Relaxed point defects in In5Te3P3 (P2221)

Each is one defect in a periodic cell, named by the atoms that it adds and removes. Nearby atoms may have rearranged, and its site needn't be the most stable one. Unless it was free, the lattice is the bulk crystal's, which may come from another functional.

P in place of one Te atom (In40P25Te23, charge -1), relaxed in r2SCAN+rVV10:
88
Lattice="0 12.0641 0 0 6.032 -11.9921 -18.1745 0 0" pbc="T T T"
In -4.783 9.047 -11.989
In -7.656 12.063 -11.99
In -10.541 15.059 -11.988
In -7.663 18.09 -11.991
In -13.537 11.916 -11.865
In -16.53 9.263 -11.796
Te -2.988 10.729 -10.667
Te -2.981 16.76 -10.669
Te -18.123 7.317 -10.584
P -6.221 7.538 -10.489
P -11.988 7.566 -10.49
P -9.098 10.557 -10.497
Te -18.133 13.242 -10.461
P -11.99 13.535 -10.527
P -6.219 13.58 -10.488
P -9.108 16.587 -10.493
P -15.107 10.751 -10.306
Te -15.179 16.757 -10.32
In -13.523 9.192 -9.159
In -10.557 6.043 -9.003
In -4.773 6.035 -8.988
In -7.671 9.047 -8.999
In -1.358 9.038 -9.01
In -10.551 12.065 -8.995
In -4.777 12.066 -8.991
In -13.388 15.05 -9.011
In -7.667 15.087 -8.993
In -1.382 15.069 -8.998
Te -15.208 13.33 -7.753
Te -15.181 7.407 -7.72
P -11.973 4.512 -7.497
P -6.216 4.523 -7.493
Te -18.164 4.826 -7.504
P -9.095 7.53 -7.498
P -11.992 10.528 -7.53
P -6.218 10.548 -7.501
Te -0.032 10.862 -7.457
P -9.09 13.567 -7.498
Te -2.968 7.362 -7.315
Te -2.986 13.399 -7.305
In -10.522 3.017 -5.998
In -4.777 3.023 -5.984
In -7.654 6.033 -5.991
In -13.417 6.053 -6.029
In -16.748 9.048 -6.002
In -4.777 9.043 -6.002
In -10.546 9.05 -6.022
In -13.406 12.049 -6.028
In -7.649 12.064 -5.997
In -16.74 15.042 -6.048
Te -2.985 10.724 -4.672
Te -2.962 4.678 -4.648
P -9.098 4.531 -4.489
Te -0.002 7.224 -4.526
P -11.967 7.54 -4.511
P -6.208 7.54 -4.49
P -9.098 10.552 -4.513
Te -0.006 13.263 -4.52
P -11.971 13.567 -4.52
P -6.215 13.575 -4.489
Te -15.184 4.674 -4.346
Te -15.183 10.737 -4.295
In -13.382 3.009 -2.993
In -7.664 3.017 -2.997
In -10.556 6.027 -2.984
In -4.762 6.029 -2.992
In -13.394 9.031 -2.982
In -7.666 9.048 -3.006
In -1.374 9.036 -3
In -10.535 12.06 -3.01
In -4.768 12.07 -2.989
In -1.31 3.025 -2.943
Te -15.177 7.333 -1.677
Te -15.211 1.392 -1.645
P -9.095 1.502 -1.504
P -11.99 4.531 -1.476
P -6.216 4.522 -1.503
P -9.091 7.536 -1.503
P -11.959 10.553 -1.495
P -6.222 10.555 -1.507
Te -0.005 10.853 -1.474
Te -18.132 4.843 -1.424
Te -2.973 1.336 -1.306
Te -2.974 7.365 -1.301
In -13.398 0.022 -0.014
In -10.541 3.012 -0.009
In -16.752 9.021 -0.008
In -4.786 9.051 -0.004

P in place of one In atom (In39P25Te24, charge +2), relaxed in r2SCAN+rVV10:
88
Lattice="0 12.0641 0 0 6.032 -11.9921 -18.1745 0 0" pbc="T T T"
In -13.402 18.069 -11.966
Te -17.876 7.403 -10.667
Te -2.976 10.72 -10.677
Te -2.999 16.802 -10.711
P -6.222 7.542 -10.489
P -11.994 7.561 -10.501
P -9.097 10.561 -10.497
Te -0.022 13.29 -10.483
P -11.953 13.559 -10.515
P -6.22 13.582 -10.483
P -9.09 16.594 -10.481
Te -15.33 10.712 -10.373
Te -15.195 16.758 -10.278
In -10.548 6.031 -8.995
In -4.785 6.037 -8.994
In -7.669 9.048 -9
In -13.415 9.056 -8.983
In -1.365 9.07 -9.017
In -10.519 12.065 -8.988
In -4.779 12.078 -8.991
In -13.373 15.053 -9.008
In -7.653 15.09 -8.972
In -1.484 15.105 -9.023
Te -15.193 13.255 -7.843
Te -0.016 4.889 -7.601
Te -15.217 7.447 -7.59
P -11.98 4.512 -7.488
P -6.196 4.527 -7.477
P -9.098 7.531 -7.504
P -11.98 10.557 -7.494
P -6.211 10.551 -7.513
P -9.09 13.573 -7.484
Te -18.166 10.829 -7.418
Te -2.923 7.351 -7.344
Te -2.979 13.403 -7.303
In -16.776 15.059 -6.194
In -10.517 3.027 -5.988
In -4.766 3.024 -5.964
In -13.398 6.034 -5.993
In -7.655 6.035 -5.995
In -10.52 9.04 -6.008
In -4.763 9.044 -6.032
In -13.413 12.069 -6.002
In -7.635 12.067 -5.997
In -16.778 9.078 -5.813
Te -2.983 10.728 -4.685
Te -2.932 4.72 -4.649
Te -18.168 13.318 -4.576
P -9.098 4.538 -4.489
P -6.194 7.543 -4.516
P -11.979 7.555 -4.501
P -9.092 10.56 -4.514
P -11.977 13.572 -4.506
P -6.211 13.583 -4.479
Te -15.22 4.615 -4.405
Te -0.011 7.179 -4.408
Te -15.188 10.878 -4.165
In -13.413 3.004 -3.015
In -7.67 3.02 -2.993
In -1.372 3.006 -2.974
In -10.545 6.037 -2.994
In -4.785 6.036 -2.994
In -7.653 9.045 -3.026
In -1.475 9.024 -2.977
In -13.376 9.077 -2.988
In -10.522 12.064 -3.008
In -4.777 12.06 -2.999
Te -15.202 7.369 -1.729
Te -15.322 1.338 -1.641
P -9.098 1.504 -1.499
P -11.996 4.504 -1.496
P -6.221 4.527 -1.504
P -9.085 7.538 -1.513
P -11.952 10.566 -1.481
P -6.221 10.552 -1.512
Te -0.024 10.847 -1.517
Te -2.969 1.347 -1.308
Te -17.908 4.666 -1.289
Te -2.991 7.332 -1.278
P -16.597 3.018 -0.001
In -10.522 3.017 -0.002
In -4.803 3.017 -0.001
In -7.654 6.038 0
In -13.405 6.065 -0.037
In -10.494 9.048 -0.002
In -16.767 9.052 -0.008
In -4.804 9.051 -0.001
In -7.657 12.06 -0.001

P in place of one In atom (In39P25Te24, charge +1, atomic moments summing to 0.6 μB), relaxed in r2SCAN+rVV10:
88
Lattice="0 12.0641 0 0 6.032 -11.9921 -18.1745 0 0" pbc="T T T"
In -7.657 6.032 -11.989
P -16.592 9.048 -11.987
In -13.432 12.075 -11.99
Te -17.952 7.402 -10.679
Te -2.982 10.728 -10.673
Te -2.992 16.79 -10.7
P -6.218 7.542 -10.487
P -12.009 7.561 -10.512
P -9.096 10.561 -10.498
Te -0.025 13.281 -10.493
P -11.954 13.563 -10.512
P -6.223 13.585 -10.484
P -9.093 16.598 -10.48
Te -15.312 10.793 -10.279
Te -15.186 16.759 -10.299
In -10.557 6.044 -9.005
In -4.777 6.038 -8.99
In -13.433 9.08 -9.007
In -7.667 9.051 -9
In -1.356 9.065 -9.028
In -10.523 12.066 -8.99
In -4.779 12.08 -8.989
In -13.37 15.069 -9.01
In -7.655 15.092 -8.973
In -1.448 15.099 -9.012
Te -15.188 13.339 -7.765
Te -0.01 4.891 -7.591
Te -15.208 7.399 -7.646
P -11.969 4.519 -7.49
P -6.196 4.526 -7.478
P -9.097 7.533 -7.507
P -11.974 10.552 -7.498
P -6.212 10.554 -7.51
P -9.089 13.572 -7.486
Te -0.001 10.815 -7.415
Te -2.928 7.358 -7.339
Te -2.978 13.402 -7.303
In -16.766 15.106 -6.127
In -10.518 3.025 -5.989
In -4.761 3.026 -5.963
In -13.4 6.036 -5.999
In -7.656 6.035 -5.996
In -10.52 9.042 -6.008
In -4.764 9.044 -6.029
In -13.402 12.068 -6.005
In -7.637 12.068 -5.995
In -16.764 9.021 -5.878
Te -2.983 10.728 -4.683
Te -2.931 4.712 -4.646
Te 0.002 13.32 -4.574
P -9.097 4.536 -4.487
P -11.969 7.548 -4.504
P -6.197 7.544 -4.513
P -9.09 10.56 -4.51
P -11.971 13.575 -4.506
P -6.212 13.583 -4.48
Te -15.206 4.66 -4.361
Te -0.009 7.174 -4.412
Te -15.182 10.79 -4.247
In -13.428 2.982 -2.996
In -7.667 3.02 -2.991
In -1.351 3.008 -2.957
In -10.555 6.025 -2.987
In -4.777 6.037 -2.997
In -7.657 9.042 -3.019
In -1.444 9.03 -2.984
In -13.37 9.062 -2.989
In -10.524 12.065 -3.006
In -4.777 12.059 -2.998
Te -15.302 1.265 -1.737
Te -15.196 7.372 -1.715
P -9.097 1.507 -1.497
P -12.009 4.505 -1.486
P -6.217 4.528 -1.505
P -9.09 7.534 -1.511
P -11.948 10.562 -1.485
P -6.224 10.552 -1.509
Te -0.023 10.851 -1.507
Te -2.977 1.345 -1.311
Te -17.954 4.664 -1.292
Te -2.987 7.344 -1.286
In -10.532 3.018 -0.002
In -4.797 3.019 0.001
In -7.654 6.037 -0.001
In -16.768 9.05 -0.005
In -10.501 9.048 0
In -4.799 9.052 -0.001
In -13.426 12.061 -0.021

Te in place of one P atom (In40P23Te25, charge +1), relaxed in r2SCAN+rVV10:
88
Lattice="0 12.0641 0 0 6.032 -11.9921 -18.1745 0 0" pbc="T T T"
In -7.618 6.038 -11.98
In -10.512 15.061 -11.989
In -4.768 15.095 -11.988
Te -2.974 10.725 -10.68
Te -2.972 16.778 -10.674
Te -0.013 7.211 -10.485
Te -12.032 7.548 -10.514
P -6.194 7.542 -10.48
P -9.048 10.594 -10.479
Te -0.051 13.236 -10.493
P -11.969 13.573 -10.504
P -6.176 13.577 -10.481
P -9.053 16.561 -10.503
Te -15.269 10.796 -10.347
Te -15.255 16.722 -10.292
In -4.753 6.035 -8.978
In -7.627 9.048 -8.998
In -1.413 9.039 -8.989
In -10.525 12.086 -9
In -4.743 12.063 -8.984
In -13.401 15.062 -9.001
In -7.623 15.059 -8.986
In -1.407 15.085 -8.99
In -10.383 5.883 -8.842
In -13.596 9.256 -8.781
Te -15.253 7.341 -7.68
Te -15.203 13.39 -7.678
P -11.978 4.473 -7.46
P -6.203 4.522 -7.497
Te -18.154 4.836 -7.505
P -9.044 7.547 -7.468
P -6.198 10.554 -7.499
Te -18.163 10.862 -7.513
P -9.076 13.566 -7.49
P -11.938 10.609 -7.438
Te -2.965 7.359 -7.283
Te -2.957 13.394 -7.291
In -13.421 6.021 -6.008
In -7.603 6.031 -5.968
In -16.834 9.033 -5.975
In -10.505 9.047 -5.987
In -4.773 9.049 -5.99
In -13.411 12.104 -5.96
In -7.63 12.058 -5.997
In -16.791 15.073 -5.988
In -10.499 15.057 -5.972
In -4.769 15.077 -6
Te -2.979 4.699 -4.685
Te -2.973 10.733 -4.681
P -9.072 4.525 -4.499
Te -0.025 7.211 -4.469
P -11.957 7.524 -4.543
P -6.19 7.551 -4.47
P -9.076 10.559 -4.496
Te -0.029 13.248 -4.516
P -11.957 13.585 -4.473
P -6.192 13.566 -4.501
Te -15.205 4.705 -4.312
Te -15.198 10.709 -4.323
In -13.398 3.027 -2.999
In -7.616 3.017 -3.022
In -1.413 3.008 -3.003
In -4.746 6.037 -2.983
In -10.509 6.051 -3.028
In -13.395 9.004 -3.048
In -1.418 9.047 -2.984
In -7.644 9.055 -2.992
In -10.521 12.062 -3.005
In -4.756 12.066 -2.992
Te -15.283 1.357 -1.778
Te -15.21 7.358 -1.708
P -9.046 1.493 -1.525
P -6.203 4.525 -1.505
P -11.973 4.566 -1.528
Te -0.01 4.833 -1.514
P -9.078 7.538 -1.502
P -11.943 10.493 -1.546
P -6.204 10.56 -1.501
Te -0.012 10.865 -1.488
Te -2.974 1.329 -1.297
Te -2.968 7.36 -1.281
In -10.36 3.176 -0.156
In -13.624 11.844 -0.216
In -16.822 3.003 -0.002
In -4.777 3.019 -0.001
In -13.415 6.051 -0.01
In -7.607 6.059 -0.003
In -16.83 9.005 -0.011

Te in place of one In atom (In39P24Te25, charge +1), relaxed in r2SCAN+rVV10:
88
Lattice="0 12.0641 0 0 6.032 -11.9921 -18.1745 0 0" pbc="T T T"
Te -16.685 9.036 -11.984
In -13.398 12.079 -11.953
Te -2.983 10.723 -10.675
Te -2.991 16.774 -10.691
Te -0.044 7.213 -10.482
P -6.21 7.545 -10.482
P -12.017 7.567 -10.523
P -9.085 10.558 -10.501
Te -0.015 13.265 -10.518
P -11.925 13.582 -10.496
P -6.218 13.584 -10.485
P -9.088 16.613 -10.488
Te -15.166 16.764 -10.324
Te -15.206 10.994 -10.079
In -4.777 6.032 -8.989
In -10.554 6.062 -9.016
In -13.418 9.101 -8.998
In -7.658 9.054 -8.997
In -10.504 12.064 -8.989
In -4.774 12.083 -8.989
In -13.349 15.093 -9.008
In -7.659 15.095 -8.992
In -1.43 15.071 -9.017
In -1.459 9.07 -8.944
Te -15.194 7.356 -7.7
Te -15.162 13.45 -7.656
Te -0.031 4.878 -7.576
P -11.949 4.534 -7.491
P -6.209 4.524 -7.492
P -9.089 7.537 -7.509
P -11.939 10.551 -7.49
P -6.208 10.56 -7.509
P -9.073 13.574 -7.492
Te -18.152 10.812 -7.444
Te -2.981 7.343 -7.278
Te -2.968 13.395 -7.301
In -10.499 3.027 -6.003
In -4.783 3.015 -5.992
In -16.769 3.104 -6.033
In -13.394 6.035 -6.004
In -7.655 6.035 -5.997
In -16.77 8.962 -5.956
In -10.5 9.041 -5.996
In -4.791 9.057 -5.997
In -13.364 12.066 -6.004
In -7.636 12.067 -5.996
Te -2.978 4.719 -4.692
Te -2.978 10.732 -4.681
Te -18.157 13.313 -4.553
P -9.09 4.533 -4.488
P -11.95 7.534 -4.51
P -6.213 7.545 -4.498
P -9.076 10.56 -4.503
P -11.939 13.579 -4.513
P -6.209 13.578 -4.485
Te -0.045 7.18 -4.431
Te -15.185 4.714 -4.303
Te -15.158 10.688 -4.344
In -13.412 2.968 -3.004
In -7.659 3.021 -2.997
In -1.452 2.987 -3.035
In -10.552 6.012 -2.984
In -4.778 6.044 -2.996
In -13.347 9.041 -2.994
In -7.662 9.041 -3
In -1.439 9.049 -2.973
In -10.505 12.07 -3.006
In -4.777 12.059 -2.999
Te -15.21 1.078 -1.935
Te -15.165 7.376 -1.681
P -9.084 1.513 -1.495
P -12.01 4.5 -1.479
P -6.21 4.526 -1.508
Te -18.167 4.84 -1.528
P -9.089 7.524 -1.504
P -11.923 10.547 -1.502
P -6.22 10.554 -1.508
Te -0.008 10.861 -1.496
Te -2.979 1.337 -1.303
Te -2.989 7.353 -1.287
In -13.402 12.055 -0.06
In -7.646 0.007 0.001
In -10.526 3.018 -0.001
In -4.801 3.018 0
In -7.644 6.033 -0.001
In -16.752 9.052 -0.003
In -10.484 9.051 0.001
In -4.798 9.054 0

In in place of one P atom (In41P23Te24, charge -2), loosely relaxed in r2SCAN+rVV10:
88
Lattice="0 12.0641 0 0 6.032 -11.9921 -18.1745 0 0" pbc="T T T"
In -7.676 6.026 -11.983
In -4.808 9.036 -11.988
In -16.707 9.06 -11.988
In -13.394 12.048 -11.988
In -7.61 12.11 -11.988
In -4.772 15.116 -11.986
Te -2.987 10.691 -10.669
Te -2.98 16.806 -10.673
Te -18.167 7.235 -10.525
In -12.04 7.548 -10.523
P -6.232 7.542 -10.484
P -9.032 10.63 -10.505
Te -0.1 13.232 -10.496
P -11.955 13.568 -10.501
P -6.149 13.583 -10.481
P -9.042 16.532 -10.479
Te -15.295 10.867 -10.305
Te -15.261 16.671 -10.343
In -10.519 5.982 -8.964
In -4.791 6.045 -8.99
In -1.38 9.023 -8.996
In -7.691 9.053 -9.002
In -4.757 12.046 -8.985
In -10.525 12.063 -8.984
In -7.627 15.05 -8.991
In -13.381 15.087 -9.01
In -1.408 15.101 -8.998
In -13.467 9.173 -8.942
Te -15.262 7.385 -7.655
Te -15.171 13.399 -7.65
P -6.204 4.521 -7.495
Te -0.036 4.837 -7.464
P -9.037 7.516 -7.465
P -6.212 10.541 -7.504
Te -18.168 10.834 -7.483
P -9.072 13.564 -7.479
P -11.927 4.429 -7.449
P -11.989 10.651 -7.419
Te -2.987 7.367 -7.304
Te -2.962 13.388 -7.312
In -13.405 6.003 -6.082
In -10.504 9.071 -6.052
In -16.761 3.022 -5.997
In -7.61 6.048 -5.968
In -16.784 9.016 -5.952
In -4.793 9.048 -5.991
In -7.64 12.052 -5.995
In -4.757 15.084 -6.017
In -13.378 12.133 -5.904
In -10.509 15.035 -5.937
Te -2.98 4.702 -4.669
Te -2.986 10.721 -4.672
P -11.944 7.517 -4.613
Te -0.079 13.258 -4.581
P -9.057 4.527 -4.499
Te -0.042 7.222 -4.458
P -6.175 7.545 -4.452
P -9.082 10.556 -4.498
P -6.176 13.572 -4.529
P -11.944 13.592 -4.39
Te -15.17 4.694 -4.333
Te -15.187 10.707 -4.294
In -10.519 6.071 -3.056
In -13.362 8.968 -3.08
In -7.617 3.005 -3.031
In -1.385 3.008 -3.003
In -4.747 6.032 -2.96
In -1.42 9.044 -2.968
In -7.652 9.056 -2.998
In -4.779 12.069 -3
In -13.388 3.045 -2.915
In -10.513 12.031 -2.944
Te -15.321 1.342 -1.82
Te -15.187 7.332 -1.717
P -11.994 10.462 -1.558
P -9.021 1.516 -1.544
P -6.209 4.523 -1.502
P -11.915 4.6 -1.531
Te -0.027 4.813 -1.475
P -9.078 7.546 -1.512
P -6.212 10.565 -1.503
Te -0.016 10.839 -1.464
Te -2.988 1.339 -1.319
Te -2.973 7.364 -1.26
In -13.51 12.002 -0.125
In -10.466 3.065 -0.037
In -16.791 8.962 -0.006
In -10.52 9.053 -0.003

In in place of one P atom (In41P23Te24, charge -1, atomic moments summing to 0.6 μB), relaxed in r2SCAN+rVV10:
88
Lattice="0 12.0641 0 0 6.032 -11.9921 -18.1745 0 0" pbc="T T T"
In -7.67 6.024 -11.973
In -16.717 9.044 -11.987
In -4.795 9.036 -11.988
In -13.413 12.077 -11.977
In -4.781 15.105 -11.988
Te -2.977 10.709 -10.681
Te -2.986 16.802 -10.679
Te -0.001 7.225 -10.516
In -12.067 7.516 -10.509
P -6.221 7.541 -10.482
P -9.053 10.604 -10.492
Te -0.079 13.245 -10.487
P -11.953 13.569 -10.495
P -6.167 13.572 -10.485
P -9.049 16.538 -10.474
Te -15.299 10.85 -10.294
Te -15.239 16.693 -10.349
In -4.787 6.04 -8.985
In -7.679 9.042 -8.994
In -1.403 9.025 -9.001
In -10.516 12.076 -8.977
In -4.755 12.051 -8.989
In -13.378 15.087 -9.01
In -7.629 15.053 -8.989
In -1.408 15.115 -9
In -10.521 5.966 -8.939
In -13.425 9.248 -8.925
Te -15.203 7.385 -7.704
Te -15.174 13.403 -7.658
P -6.204 4.519 -7.492
Te -0.004 4.862 -7.488
P -9.038 7.51 -7.462
P -6.209 10.544 -7.506
Te -18.156 10.823 -7.492
P -9.063 13.565 -7.473
P -11.927 4.414 -7.438
P -11.958 10.669 -7.39
Te -2.983 7.366 -7.3
Te -2.964 13.401 -7.311
In -13.392 5.993 -6.077
In -16.751 3.033 -6.005
In -4.772 3.018 -5.999
In -7.613 6.038 -5.963
In -16.767 8.998 -5.978
In -4.795 9.046 -5.993
In -10.493 9.061 -6.035
In -7.634 12.05 -5.992
In -13.391 12.141 -5.9
In -10.503 15.027 -5.93
Te -2.974 4.705 -4.681
Te -2.984 10.725 -4.682
P -11.945 7.509 -4.606
Te -0.072 13.266 -4.601
P -9.061 4.519 -4.486
P -6.18 7.543 -4.456
P -9.077 10.556 -4.493
P -6.194 13.57 -4.502
Te -0.001 7.214 -4.438
P -11.95 13.591 -4.39
Te -15.177 4.706 -4.338
Te -15.196 10.7 -4.305
In -10.515 6.07 -3.051
In -13.378 8.958 -3.09
In -7.639 3.002 -2.999
In -1.389 3.008 -3.014
In -4.746 6.034 -2.971
In -1.419 9.049 -2.984
In -7.652 9.051 -2.994
In -10.52 12.026 -2.951
In -4.774 12.065 -2.997
In -13.407 3.041 -2.931
Te -15.328 1.333 -1.824
Te -15.201 7.337 -1.712
P -11.986 10.436 -1.578
P -9.069 1.51 -1.5
P -6.202 4.518 -1.502
P -11.962 4.615 -1.537
Te -0.03 4.81 -1.47
P -9.079 7.539 -1.505
P -6.215 10.564 -1.502
Te -0.018 10.853 -1.476
Te -2.979 1.338 -1.323
Te -2.971 7.367 -1.274
In -13.493 11.979 -0.182
In -10.51 3.121 -0.057
In -7.619 6.057 -0.001
In -16.792 8.984 -0.011
In -10.517 9.049 0

In in place of one Te atom (In41P24Te23, charge +1), relaxed in r2SCAN+rVV10:
88
Lattice="0 12.0641 0 0 6.032 -11.9921 -18.1745 0 0" pbc="T T T"
In -7.658 6.06 -11.984
In -4.793 9.086 -11.985
In -7.651 12.07 -11.989
In -16.673 15.051 -11.961
In -4.851 15.079 -11.989
In -16.611 8.679 -11.866
Te -2.974 10.681 -10.619
Te -3.09 16.779 -10.628
In -0.029 6.714 -10.502
P -11.953 7.566 -10.512
P -6.22 7.57 -10.483
P -9.092 10.57 -10.497
Te -0.005 13.294 -10.488
P -11.944 13.576 -10.525
P -6.231 13.573 -10.471
P -9.086 16.606 -10.493
Te -15.182 10.688 -10.372
Te -15.089 16.787 -10.37
In -1.579 8.676 -9.088
In -10.514 6.062 -9.005
In -13.374 9.084 -9.006
In -7.659 9.075 -8.987
In -10.526 12.074 -9.002
In -4.768 12.074 -8.986
In -13.327 15.083 -9.008
In -7.668 15.089 -8.989
In -1.499 15.068 -9.021
In -4.859 6.064 -8.919
Te -0.047 5.044 -7.782
Te -0.022 10.583 -7.766
Te -15.203 13.407 -7.785
Te -15.184 7.391 -7.69
P -11.938 4.539 -7.499
P -6.244 4.506 -7.459
P -9.078 7.556 -7.49
P -11.968 10.581 -7.49
P -6.22 10.586 -7.487
P -9.084 13.572 -7.505
Te -2.968 13.391 -7.277
Te -3.118 7.309 -7.141
In -16.698 3.188 -6.214
In -10.484 3.036 -6.017
In -4.769 3.033 -5.959
In -13.376 6.053 -6.02
In -7.647 6.055 -5.971
In -16.827 9.016 -5.994
In -10.513 9.076 -6.008
In -13.425 12.108 -6.026
In -7.642 12.094 -5.989
In -4.839 9.105 -5.937
Te -0.01 13.411 -4.793
Te -2.953 4.681 -4.606
Te -2.963 10.763 -4.637
P -11.947 13.599 -4.554
P -9.088 4.546 -4.492
P -11.958 7.566 -4.522
P -9.082 10.58 -4.511
P -6.207 13.591 -4.47
Te -15.209 4.744 -4.36
P -6.232 7.569 -4.446
Te -15.229 10.731 -4.375
Te -0.002 7.331 -4.274
In -13.349 3.063 -3.065
In -7.657 3.04 -2.993
In -1.329 2.979 -2.994
In -10.522 6.062 -3.011
In -4.757 6.075 -2.973
In -13.403 9.076 -3.038
In -7.691 9.071 -2.984
In -10.522 12.09 -3.032
In -4.782 12.078 -2.971
In -1.467 9.167 -2.819
Te -15.082 1.288 -1.838
Te -15.193 7.359 -1.724
P -9.091 1.521 -1.51
P -11.951 4.545 -1.525
P -6.208 4.545 -1.507
P -9.086 7.543 -1.494
P -11.924 10.541 -1.539
P -6.234 10.573 -1.501
Te -2.974 1.354 -1.298
Te -18.107 4.563 -1.253
Te -2.973 7.366 -1.214
Te -18.14 11.009 -1.249
In -13.318 12.096 -0.086
In -10.516 3.038 -0.016
In -13.393 6.032 -0.024
In -10.503 9.058 -0.009

In in place of one Te atom (In41P24Te23, charge +3), relaxed in r2SCAN+rVV10:
88
Lattice="0 12.0641 0 0 6.032 -11.9921 -18.1745 0 0" pbc="T T T"
In -7.664 6.055 -11.989
In -16.66 15.004 -11.967
Te -2.94 10.709 -10.693
Te -3.028 16.808 -10.647
In -0.023 6.449 -10.51
P -11.96 7.566 -10.5
P -6.218 7.571 -10.493
P -9.089 10.585 -10.502
Te -0.002 13.267 -10.482
P -11.961 13.586 -10.52
P -6.211 13.595 -10.478
P -9.085 16.602 -10.494
Te -15.142 16.789 -10.358
Te -15.227 10.701 -10.297
In -10.51 6.056 -9.003
In -4.844 6.068 -8.957
In -13.375 9.06 -8.982
In -7.668 9.075 -8.998
In -10.528 12.081 -9
In -4.771 12.071 -9.003
In -1.522 15.021 -9.024
In -13.323 15.097 -8.98
In -7.676 15.09 -8.986
In -1.515 9.015 -8.944
Te -15.172 13.39 -7.781
Te -0.079 4.969 -7.728
Te -15.209 7.383 -7.663
Te -18.085 10.717 -7.566
P -11.937 4.547 -7.485
P -6.231 4.525 -7.484
P -9.08 7.557 -7.498
P -11.967 10.574 -7.491
P -6.202 10.571 -7.508
P -9.094 13.577 -7.491
Te -2.984 7.325 -7.256
Te -2.984 13.371 -7.275
In -16.664 3.131 -6.206
In -10.504 3.028 -5.985
In -4.8 3.028 -5.985
In -13.378 6.038 -5.996
In -7.656 6.052 -5.985
In -10.513 9.065 -6.007
In -4.79 9.088 -5.983
In -13.403 12.087 -6.009
In -7.642 12.08 -6.003
In -16.744 8.985 -5.873
Te -18.146 13.363 -4.762
Te -2.98 4.725 -4.7
Te -2.951 10.757 -4.653
P -9.086 4.543 -4.49
P -11.958 7.556 -4.513
P -6.201 7.563 -4.492
P -9.086 10.576 -4.515
P -11.975 13.589 -4.507
P -6.215 13.589 -4.485
Te -15.229 4.718 -4.355
Te -0.03 7.291 -4.262
Te -15.192 10.758 -4.293
In -1.41 2.97 -3.108
In -13.398 3.04 -3.02
In -7.659 3.036 -2.992
In -10.529 6.043 -3.001
In -4.771 6.061 -2.992
In -13.37 9.061 -3.007
In -7.676 9.06 -3.016
In -10.512 12.083 -3.016
In -4.792 12.073 -3.002
In -1.509 9.138 -2.83
Te -15.198 1.277 -1.739
Te -15.185 7.333 -1.725
P -9.091 1.526 -1.501
P -11.976 4.527 -1.505
P -6.201 4.542 -1.507
P -9.081 7.542 -1.51
P -11.931 10.554 -1.515
P -6.239 10.583 -1.52
Te -0.061 4.678 -1.394
Te -2.956 1.352 -1.335
Te -18.094 10.953 -1.314
Te -2.998 7.358 -1.22
In -13.329 0.025 -0.046
In -16.664 2.943 -0.014
In -10.513 3.037 -0.006
In -4.793 3.026 -0.015
In -13.398 6.027 -0.006
In -7.642 6.05 -0.002
In -10.495 9.054 -0.01
In -4.85 9.072 -0.031

In in place of one Te atom (In41P24Te23, charge -1), relaxed in r2SCAN+rVV10:
88
Lattice="0 12.0641 0 0 6.032 -11.9921 -18.1745 0 0" pbc="T T T"
In -13.396 6.099 -11.955
In -7.653 6.063 -11.977
In -10.609 9.09 -11.961
In -7.668 12.049 -11.975
In -10.49 15.112 -11.976
In -16.931 9.154 -11.93
In -13.732 12.128 -11.696
Te -0.222 7.121 -10.705
Te -0.001 13.259 -10.7
Te -3.001 16.692 -10.654
Te -2.968 10.704 -10.642
P -6.191 7.556 -10.485
P -9.107 10.562 -10.475
P -11.927 13.614 -10.509
P -6.24 13.567 -10.479
P -9.085 16.637 -10.473
P -12.02 7.611 -10.415
Te -15.175 16.765 -10.296
In -15.614 10.726 -10.102
In -4.758 6.04 -8.987
In -10.542 6.093 -8.983
In -1.35 8.95 -9.037
In -7.662 9.052 -9.001
In -13.563 9.21 -8.993
In -10.548 12.082 -8.975
In -4.788 12.058 -9.002
In -1.362 14.982 -9.029
In -13.287 15.137 -9.006
In -7.678 15.096 -8.992
Te -17.738 10.8 -7.888
Te -15.062 13.381 -7.726
Te -18.139 4.76 -7.566
Te -15.141 7.266 -7.611
P -6.219 4.525 -7.501
P -9.056 7.542 -7.475
P -11.911 10.532 -7.452
P -6.221 10.552 -7.499
P -9.086 13.578 -7.478
P -11.909 4.55 -7.447
Te -2.955 7.364 -7.285
Te -2.967 13.338 -7.314
In -10.492 3.023 -5.955
In -7.659 6.013 -5.967
In -10.478 9.049 -5.969
In -4.807 9.03 -6.002
In -16.608 9.052 -6
In -13.296 12.068 -5.973
In -7.658 12.058 -5.991
In -16.73 15.031 -6.033
In -4.795 15.053 -6.035
In -13.361 6.006 -5.92
Te -3.015 4.649 -4.705
Te -0.079 7.311 -4.668
Te -3.02 10.688 -4.65
Te -0.021 13.167 -4.643
P -6.216 7.531 -4.482
P -11.932 7.558 -4.464
P -9.075 10.573 -4.46
P -6.238 13.589 -4.501
P -9.118 4.558 -4.433
P -11.949 13.619 -4.441
Te -15.193 4.645 -4.303
Te -15.152 10.811 -4.302
In -1.417 2.895 -3.094
In -7.675 3.027 -2.98
In -4.771 6.013 -3.002
In -7.662 9.039 -2.985
In -1.405 9.012 -2.977
In -13.349 9.101 -2.991
In -10.51 12.093 -2.963
In -4.815 12.08 -3.002
In -13.39 3.037 -2.892
In -10.607 6.019 -2.886
Te -15.19 7.419 -1.796
Te -0.066 4.796 -1.73
Te -15.233 1.392 -1.604
Te -18.168 10.876 -1.562
P -9.109 1.554 -1.452
P -6.211 4.521 -1.493
P -9.083 7.54 -1.479
P -11.949 10.6 -1.457
P -6.237 10.564 -1.497
Te -2.995 1.289 -1.319
P -12.114 4.62 -1.337
Te -2.999 7.337 -1.29
In -16.682 9.096 -0.09
In -4.764 3.017 -0.01
In -4.821 9.033 -0.004
